Relaxed surfaces of K2Y4C7N14 (C2/m)

Miller indices refer to the conventional cell with roughly a = 37.2 Å, b = 3.8 Å, c = 5.2 Å, beta = 86.7°. A slab's termination, or an adsorbate's site, needn't be the most stable one. Unless it was free, the lattice is the bulk crystal's, which may come from another functional.

A (100) slab (7 C, 2 K, 14 N and 4 Y atoms), relaxed in r2SCAN:
27
Lattice="3.8411 0 0 0 5.2492 0 0 0 32.217" pbc="T T F"
K 0 4.412 7.87
N 1.921 2.838 8.842
C 1.921 1.63 9.063
N 1.921 0.426 9.278
Y 1.921 4.052 10.963
N 0 2.549 11.249
C 0 1.358 11.461
N 0 0.143 11.726
N 1.921 3.804 13.441
C 1.921 2.586 13.691
N 1.921 1.394 13.891
Y 0 5.15 14.206
N 0 3.577 15.949
C 0 2.364 16.109
N 0 1.151 16.268
Y 0 4.828 18.011
N 1.921 3.334 18.326
C 1.921 2.143 18.526
N 1.921 0.925 18.776
N 0 4.585 20.491
C 0 3.371 20.756
N 0 2.18 20.968
Y 1.921 0.677 21.255
N 1.921 4.303 22.939
C 1.921 3.098 23.154
N 1.921 1.89 23.375
K 0 0.317 24.347

A (51-1) slab (28 C, 8 K, 56 N and 16 Y atoms), relaxed in r2SCAN with the first 46 atoms held:
108
Lattice="6.5045 0 0 -1.9979 20.2206 0 0 0 26.7249" pbc="T T F"
Y -0.31 17.368 11.28
N 0.959 15.394 11.379
C 2.892 17.849 11.466
K 4.581 4.087 11.622
N 2.417 2.419 11.718
N 4.382 10.217 11.713
C -1.487 20.214 11.666
Y 3.709 0.469 11.846
N 0.022 12.523 11.901
C 1.938 14.946 11.96
N 3.854 17.37 12.018
Y 2.165 9.203 12.073
N 3.457 7.253 12.202
N -0.506 19.675 12.207
K 1.293 5.585 12.297
C 5.363 9.679 12.253
C 0.984 12.043 12.453
N 2.917 14.498 12.54
Y 4.186 12.525 12.639
C 4.435 6.803 12.781
N -0.181 9.193 12.802
N 1.966 11.512 12.998
N 5.41 6.303 13.334
N 4.7 2.05 13.391
N -0.358 17.062 13.727
C 5.675 1.551 13.944
N 1.788 19.381 13.923
Y 3.926 16.05 14.086
N -1.309 14.076 14.184
C 0.624 16.531 14.271
K 2.313 2.768 14.428
N 0.148 1.1 14.523
N 2.114 8.899 14.518
C 2.749 18.895 14.472
N 4.259 11.204 14.707
Y -0.557 19.371 14.652
C -0.33 13.628 14.765
N 1.585 16.052 14.824
Y -0.104 7.885 14.879
N 1.189 5.934 15.007
N 3.73 18.357 15.012
K 5.529 4.266 15.103
C 3.095 8.36 15.059
C 5.22 10.725 15.259
N 0.648 13.18 15.346
Y 1.918 11.206 15.445
N 5.356 3.186 7.732
K 1.367 4.326 7.901
N 4.224 19.561 8.193
N 1.853 1.627 8.281
C 4.576 3.96 8.317
C -1.242 19.018 8.559
N 3.253 16.747 8.701
Y 2.116 18.659 8.71
C 2.834 1.208 8.822
N 3.823 4.707 8.913
Y 6.13 1.584 9.016
N 0.212 11.559 9.009
N -0.206 18.508 8.971
C 4.238 16.232 9.175
K 3.373 7.18 9.294
N 5.62 8.636 9.295
C 1.259 10.965 9.263
N 2.206 13.719 9.254
N 3.854 0.729 9.387
Y 4.625 10.626 9.474
N 2.303 10.391 9.559
C 3.222 13.314 9.717
N -1.242 15.76 9.693
C 0.083 8.195 9.916
Y -0.011 13.832 9.924
N 4.295 12.847 10.21
N 0.47 3.289 10.496
N 1.046 7.785 10.547
N 1.884 18.382 10.975
C 1.44 2.834 11.095
N 6.022 0.439 11.154
C 2.166 5.519 15.63
N 4.088 7.915 15.57
N -0.277 10.192 15.75
N 2.56 0.568 16.178
N 3.136 5.064 16.229
N 3.817 15.728 16.515
C 3.523 0.158 16.809
Y 1.619 14.742 16.801
N 2.849 12.814 17.032
C 4.89 15.26 17.008
N -0.696 18.183 17.166
N -0.248 7.625 17.338
Y 3.487 17.948 17.251
K 0.232 1.173 17.431
N 2.492 19.938 17.43
N -0.598 14.855 17.471
C 0.349 17.609 17.462
C 3.874 12.342 17.55
Y 3.981 6.769 17.708
N 1.396 17.015 17.716
N -0.217 3.647 17.812
N 1.814 10.066 17.754
C 0.772 7.145 17.903
Y -0.508 9.915 18.015
N 4.859 11.828 18.024
C 2.85 9.556 18.166
C 5.534 4.393 18.408
N 1.753 6.726 18.443
N 3.888 9.013 18.531
K 2.239 4.028 18.824
N 4.754 5.167 18.992

A (511) slab (28 C, 8 K, 56 N and 16 Y atoms), relaxed in r2SCAN with the first 42 atoms held:
108
Lattice="6.5045 0 0 -0.3302 19.5568 0 0 0 27.887" pbc="T T F"
Y 4.186 17.263 11.803
N 5.196 19.453 11.767
C 5.975 7.272 11.882
C 0.984 16.795 12.019
N 4.208 2.741 12.207
N 1.792 4.566 12.174
N 5.726 12.183 12.379
C 0 0 12.493
N 0.449 7.374 12.608
N 4.382 14.991 12.813
N 1.966 16.815 12.779
C 5.19 2.762 12.968
C 0.199 12.284 13.105
N 0.979 0.104 13.219
Y 1.988 2.294 13.183
N 4.086 5.592 13.581
K 3.561 11.089 13.641
C 5.363 15.003 13.575
N 6.152 2.824 13.696
N 1.174 12.333 13.849
Y 2.165 14.543 13.791
N 2.732 8.317 14.038
Y 1.741 6.107 14.096
K 0.345 9.561 14.246
N 4.259 17.826 14.191
C 5.047 5.647 14.312
N -0.181 15.059 14.306
N 3.258 0.989 14.668
Y 1.918 18.357 14.704
C 3.707 8.366 14.782
C 5.22 17.888 14.919
N 1.94 3.835 15.108
N 6.029 5.659 15.074
N 3.457 13.276 15.279
C 4.236 1.093 15.394
N 4.685 8.467 15.508
N 2.114 16.084 15.713
N -0.302 17.909 15.68
C 2.922 3.856 15.868
C 4.435 13.378 16.005
N 5.215 1.198 16.12
Y 6.224 3.387 16.084
N 2.002 3.311 7.843
N 0.483 6.043 8.301
C 3.045 3.387 8.425
N 2.286 15.519 8.431
K 4.639 7.714 8.464
Y 6.404 3.842 8.606
K 0.624 11.513 8.771
C 1.539 6.117 8.931
N 2.915 9.965 8.9
N 1.03 18.218 8.905
C 3.33 15.622 9.007
N 4.134 3.43 9.062
C 3.637 10.916 9.137
Y 0.173 16.162 9.125
N 4.371 11.893 9.384
N 6.412 1.693 9.508
C 2.053 18.414 9.516
N 2.586 6.149 9.576
N 4.418 15.704 9.644
N 0.319 13.992 10.017
C 0.943 1.647 10.167
N 3.108 18.603 10.157
Y 4.271 1.231 10.373
C 1.318 13.844 10.725
N 1.966 1.698 10.832
N 6.276 4.479 10.807
Y 4.647 13.525 10.849
Y 3.949 5.072 11.133
K 2.509 8.459 11.142
N 4.986 7.172 11.156
N -0.009 16.737 11.334
N 2.305 13.73 11.425
C 0.772 4.552 11.48
C 3.134 16.098 16.407
N 1.601 6.92 16.462
N 3.915 3.913 16.553
K 1.397 12.191 16.745
N 5.424 13.478 16.731
Y -0.043 15.578 16.754
Y 5.764 7.125 17.038
N 4.134 16.171 17.08
N 1.94 18.952 17.055
C 2.588 6.806 17.162
Y 6.139 19.419 17.514
N 0.798 2.048 17.73
C 2.963 19.004 17.72
N 3.587 6.658 17.87
N 5.992 4.946 18.243
N 1.32 14.501 18.311
C 1.853 2.236 18.371
N 3.998 18.957 18.379
N 6.04 8.757 18.503
C 0.269 9.734 18.75
Y 3.733 4.488 18.762
N -0.228 17.22 18.825
C 0.576 5.028 18.88
N 2.876 2.432 18.982
N 0.991 10.685 18.987
C 2.367 14.534 18.956
K 3.282 9.137 19.116
Y 4.007 16.808 19.281
K 5.771 12.936 19.423
N 1.62 5.131 19.456
C 0.861 17.263 19.462
N 3.423 14.608 19.586
N 1.904 17.339 20.044

A (111) slab (28 C, 8 K, 56 N and 16 Y atoms), relaxed in r2SCAN with the first 44 atoms held:
108
Lattice="6.5045 0 0 -2.2982 18.3133 0 0 0 29.3329" pbc="T T F"
C 3.252 15.962 11.997
N 0.146 14 12.179
N 6.152 2.298 12.26
N 3.442 11.151 12.32
N 3.258 0.249 12.6
N 0.449 6.958 12.669
N 4.235 15.741 12.725
C 1.127 13.77 12.906
N 4.086 4.959 13.028
Y 4.433 13.265 12.965
C 4.236 0.118 13.322
N 2.088 13.591 13.616
C 5.047 4.78 13.738
Y 1.741 5.285 13.68
N 1.94 2.809 13.919
N -0.779 11.592 13.975
N 2.917 18.3 14.044
N 2.732 7.399 14.325
N 0.022 16.252 14.384
N -0.476 4.55 14.466
C 2.922 2.588 14.647
Y 6.224 2.075 14.703
C 0.199 11.458 14.696
K 3.561 10.154 14.826
K 0.345 8.514 14.915
C 3.707 7.21 15.046
Y 4.186 16.593 15.039
C 0.984 16.08 15.095
N 4.382 14.118 15.276
N 3.884 2.416 15.358
N 1.174 11.269 15.417
N 0.989 0.367 15.698
N 4.685 7.076 15.767
N 1.966 15.859 15.823
C -1.141 13.888 16.004
N 1.818 5.077 16.125
Y 2.165 13.383 16.062
C 1.968 0.236 16.42
N -0.181 13.709 16.714
C 2.779 4.898 16.836
Y -0.527 5.403 16.777
N -0.329 2.927 17.017
N 2.947 0.105 17.141
N 3.457 11.71 17.073
K 2.159 10.464 7.821
N 4.804 9.931 7.98
K 5.575 7.288 8.091
C -0.994 10.909 8.075
N -1.934 15.864 8.18
N -0.241 11.888 8.255
N 1.591 7.995 8.702
C 2.349 7.052 8.788
C -0.905 15.794 8.778
N 3.151 6.11 8.933
Y 2.444 16.182 8.999
N 2.537 13.866 9.209
N 0.173 15.686 9.434
N 3.268 18.233 9.465
Y 0.367 13.18 9.871
C 3.533 13.564 9.865
N -0.185 4.83 9.979
C -2.213 18.284 10.095
N 4.515 13.333 10.549
Y 4.087 5.09 10.602
C 0.784 4.658 10.657
K -0.986 9.981 10.748
N 1.148 0 10.757
N 1.436 11.383 10.919
N 4.113 2.693 10.962
N 4.935 7.26 11.3
K 2.416 8.391 11.33
N 2.27 16.124 11.318
N 1.794 4.427 11.382
Y 1.976 2.014 11.641
C 5.134 2.461 11.596
C 2.429 11.292 11.629
Y -0.058 16.53 11.789
C -0.57 7.095 11.986
N 4.176 16.396 17.517
N 3.761 4.608 17.559
N 0.607 7.437 17.56
C 0.681 2.716 17.688
Y 3.959 2.085 17.751
C 4.45 11.601 17.793
K 1.345 10.284 17.952
Y 1.864 16.677 18.029
K 4.784 8.647 18.199
C -1.307 16.241 18.159
C 1.59 7.37 18.28
N 1.68 2.562 18.356
N -1.06 11.457 18.512
N 1.967 14.138 18.636
N -0.269 15.988 18.772
Y -0.324 13.685 18.946
N 5.005 0.364 18.967
N 2.587 7.336 19.008
C 3.05 14.012 19.265
N 5.684 5.632 19.532
C 6.071 0.372 19.611
Y 3.426 5.342 19.669
N 4.09 13.924 19.853
C 0.232 5.232 20.001
N 0.601 0.395 20.234
N 3.681 3.036 20.396
N 1.292 4.791 20.433
Y 1.426 2.42 20.643
C 4.787 2.901 20.99
N 5.845 2.811 21.539

A (11-1) slab (28 C, 8 K, 56 N and 16 Y atoms), relaxed in r2SCAN with the first 50 atoms held:
108
Lattice="6.5045 0 0 -0.03 18.4569 0 0 0 29.5651" pbc="T T F"
N 6.029 3.774 12.043
Y 4.433 12.617 12.026
C 1.127 13.125 12.053
N 4.235 15.098 12.205
N 2.732 6.606 12.383
N 3.884 1.52 12.565
N 0.959 17.901 12.556
N 5.726 10.798 12.742
N 2.088 12.829 12.724
C 3.707 6.298 13.062
K 0.345 7.606 13.152
C 1.938 17.65 13.246
K 3.561 9.238 13.34
C 0.199 10.545 13.43
N 1.818 4.015 13.768
N 4.685 6.046 13.75
N 0.022 15.323 13.927
N 2.917 17.4 13.935
N 1.174 10.237 14.109
N 6.176 1.746 14.286
C 2.779 3.719 14.438
N 4.382 13.07 14.448
Y 5.978 4.226 14.465
C 0.984 15.035 14.599
Y 4.186 15.55 14.629
Y 3.956 0.891 14.936
C 0.654 1.406 14.966
N 3.76 3.37 15.117
Y 2.165 12.214 15.1
C 5.363 12.721 15.127
N 1.966 14.694 15.279
N 0.464 6.203 15.456
N 1.615 1.117 15.638
N 5.196 17.497 15.63
N 3.457 10.395 15.815
N 6.324 12.425 15.797
C 1.439 5.895 16.135
K 4.581 7.202 16.225
C 6.174 17.247 16.319
K 1.293 8.835 16.413
C 4.435 10.142 16.503
N 6.054 3.611 16.842
N 2.417 5.642 16.823
N 4.259 14.92 17
N 0.648 16.996 17.009
N 5.41 9.834 17.183
N 3.908 1.342 17.36
C 0.511 3.316 17.512
Y 3.709 3.823 17.539
N 2.114 12.666 17.522
N 4.569 16.008 7.786
C 5.611 15.837 8.345
N 2.584 13.883 8.49
K 3.573 6.116 8.679
Y 2.461 16.237 8.703
C 3.637 13.381 8.876
N 0.197 15.615 8.947
N 5.9 7.291 9.031
Y 0.46 13.176 9.184
N 4.685 12.925 9.303
C 0.213 6.464 9.367
N 3.27 18.161 9.452
N 1.335 11.197 9.596
N 1.06 5.615 9.711
K 5.536 9.716 9.828
C 4.298 18.075 10.08
C 2.327 10.988 10.299
N 4.062 4.314 10.675
N 5.359 17.964 10.725
N 2.236 15.7 10.938
N 3.309 10.82 11.001
C 5.03 4.077 11.343
N 1.844 2.129 11.352
Y 1.848 4.526 11.415
N 0.145 13.55 11.405
C 3.228 15.428 11.576
Y 6.445 16.078 11.558
C 2.867 1.79 11.939
Y 6.225 1.353 11.958
C 5.276 14.65 17.626
Y 1.918 15.087 17.607
Y 1.697 0.362 18.007
C 4.915 1.012 17.989
Y 6.294 11.914 18.15
N 1.493 2.89 18.16
C 3.113 12.363 18.222
N 6.299 14.311 18.213
N 5.906 0.74 18.627
N 4.833 5.62 18.564
N 2.753 16.933 18.84
N 4.08 12.126 18.89
C 5.815 5.452 19.266
C 3.814 16.822 19.485
K 2.606 6.724 19.738
N 0.578 10.825 19.854
N 0.303 5.243 19.969
N 4.842 16.736 20.113
C 1.424 9.976 20.198
N 3.457 3.515 20.262
Y 1.178 3.264 20.381
N 2.242 9.149 20.534
N 1.441 0.825 20.618
C 4.505 3.059 20.689
Y 5.682 0.203 20.862
K 4.57 10.324 20.886
N 5.559 2.558 21.075
C 2.531 0.604 21.22
N 3.573 0.433 21.779

A (311) slab (28 C, 8 K, 56 N and 16 Y atoms), relaxed in r2SCAN with the first 44 atoms held:
108
Lattice="6.5045 0 0 1.938 18.69 0 0 0 27.9187" pbc="T T F"
N 5.526 0.01 11.708
Y 4.01 5.154 11.938
C 2.467 11.411 11.917
N 6.65 14.13 12.049
C 0.811 4.666 12.08
N 5.001 7.346 12.224
K 5.829 10.147 12.262
N 4.235 15.937 12.299
C 0 0 12.442
N 4.208 2.753 12.585
K 2.613 8.543 12.622
N 3.442 11.344 12.66
N 1.792 4.56 12.835
C 7.631 14.024 12.804
Y 4.433 13.536 12.946
C 5.975 7.279 12.966
N 2.917 18.68 13.175
C 5.19 2.655 13.339
Y 1.988 2.159 13.48
N 2.088 13.965 13.534
N 6.953 7.267 13.699
N 6.527 16.717 13.85
N 6.152 2.603 14.068
N 5.726 12.053 14.219
N 4.086 5.355 14.384
Y 4.186 17.161 14.439
C 7.488 16.665 14.58
N 3.258 0.64 14.744
Y 1.741 5.784 14.973
C 6.703 12.041 14.953
C 5.047 5.296 15.115
N 4.382 14.76 15.084
N 2.732 7.976 15.259
K 3.561 10.777 15.297
N 1.966 16.567 15.334
C 4.236 0.63 15.477
N 1.94 3.383 15.62
K 6.849 9.173 15.657
N 7.678 11.973 15.695
C 5.363 14.654 15.839
N 6.029 5.19 15.87
C 3.707 7.909 16.001
Y 2.165 14.166 15.981
N 5.215 0.62 16.21
K 2.292 11.135 7.349
N 4.58 9.966 7.749
N 4.556 15.354 7.815
C 5.432 10.775 8.031
N 2.067 3.874 8.317
N 6.318 11.604 8.329
C 5.594 15.366 8.406
Y 2.44 15.806 8.625
N 3.26 17.902 8.717
C 3.105 3.906 8.911
Y 6.469 4.32 9.131
N 2.54 13.501 9.075
N 6.676 15.353 9.059
N 7.143 6.499 9.162
K 4.749 7.827 9.24
C 4.295 18.027 9.318
N 4.19 3.894 9.555
N 6.439 2.086 9.748
C 3.527 13.315 9.794
C 1.649 6.512 9.864
Y 6.859 12.988 9.907
N 5.368 18.141 9.951
C 0.964 1.96 10.402
Y 4.283 1.543 10.525
N 4.496 13.202 10.521
N 2.652 6.49 10.573
N 2.236 16.06 10.907
N 1.983 1.935 11.072
N 1.478 11.41 11.198
Y 6.442 16.567 11.334
N 6.322 4.697 11.396
C 3.227 16.025 11.598
C 2.947 3.295 16.321
N 6.357 14.623 16.523
Y 6.237 2.753 16.585
N 4.696 7.91 16.72
N 4.191 17.385 16.847
N 3.938 3.26 17.012
N 3.522 12.83 17.346
N 1.678 6.118 17.398
Y 1.891 17.777 17.393
C 5.21 17.36 17.517
N 0.807 1.179 17.968
Y 5.82 6.332 18.012
C 2.647 6.005 18.125
C 4.526 12.808 18.055
N 6.239 17.233 18.171
N 1.985 15.426 18.364
C 1.879 1.293 18.6
K 1.426 11.493 18.679
N 3.634 5.819 18.843
N 5.536 12.821 18.757
Y 6.21 15 18.788
N 6.002 3.967 18.86
C 3.07 15.413 19.008
N 2.915 1.418 19.202
Y 3.734 3.514 19.294
C 0.58 3.953 19.513
N 6.361 7.716 19.59
N 4.107 15.446 19.602
C 7.247 8.545 19.888
N 1.618 3.966 20.104
N 1.594 9.354 20.17
K 3.882 8.185 20.57

A (110) slab (21 C, 6 K, 42 N and 12 Y atoms), relaxed in r2SCAN:
81
Lattice="5.2492 0 0 -1.4424 18.4005 0 0 0 26.5572" pbc="T T F"
C -0.165 2.449 7.947
N 3.887 2.803 7.928
N 0.99 2.129 7.984
N 1.934 6.37 7.997
C 0.766 6.701 8.116
K 0.155 9.957 8.053
N -0.413 7.038 8.235
Y 3.638 4.992 8.41
N 3.97 13.232 8.907
C 2.826 13.608 8.945
N 1.645 14.011 9
N -0.179 17.804 9.277
C -1.388 17.967 9.27
N 2.645 18.12 9.26
Y 2.55 1.593 9.493
Y 1.379 16.165 9.596
N 2.287 4.109 10.112
N 1.728 10.985 10.143
C 1.073 4.366 10.159
N -0.114 4.58 10.211
K 3.124 7.873 10.241
C 2.942 10.821 10.246
N 4.143 10.594 10.341
Y 0.22 12.729 10.563
N -0.003 15.191 11.191
C -1.209 15.46 11.257
N 2.857 15.685 11.325
N 1.032 1.61 11.482
C 5.093 1.832 11.556
N 3.881 2.092 11.631
Y 3.587 4.601 12.113
K 0.526 9.377 12.16
N 1.955 6.305 12.261
C 0.742 6.467 12.265
N -0.468 6.684 12.256
N 3.994 12.719 12.583
C 2.804 12.939 12.644
N 1.591 13.207 12.708
Y 1.328 15.677 13.226
N -0.23 17.437 13.23
Y 2.478 1.12 13.331
C 3.807 17.599 13.279
N 2.594 17.76 13.328
N 2.216 3.59 13.85
C 1.003 3.857 13.913
N -0.187 4.078 13.974
N 4.275 10.113 14.301
C 3.065 10.33 14.292
N 1.852 10.492 14.296
K 3.281 7.42 14.397
Y 0.22 12.196 14.444
N -0.074 14.705 14.926
C 3.963 14.965 15.001
N 2.774 15.187 15.075
N 0.95 1.112 15.232
C 5.016 1.336 15.3
N 3.81 1.606 15.366
Y 3.587 4.068 15.994
N -0.336 6.203 16.216
C 0.864 5.976 16.312
K 0.683 8.924 16.316
N 3.92 12.217 16.347
N 2.079 5.812 16.414
C 2.734 12.431 16.398
N 1.52 12.688 16.445
Y 2.427 0.632 16.962
Y 1.257 15.204 17.064
N -0.28 17.077 17.297
C 3.752 17.23 17.287
N 2.543 17.393 17.28
N 2.162 2.786 17.557
C 0.981 3.189 17.613
N -0.163 3.565 17.65
Y 0.169 11.805 18.147
N 4.22 9.759 18.322
C 3.041 10.096 18.441
K 3.652 6.84 18.504
N 1.873 10.427 18.56
N -0.08 13.994 18.629
C 3.972 14.348 18.61
N 2.817 14.668 18.573
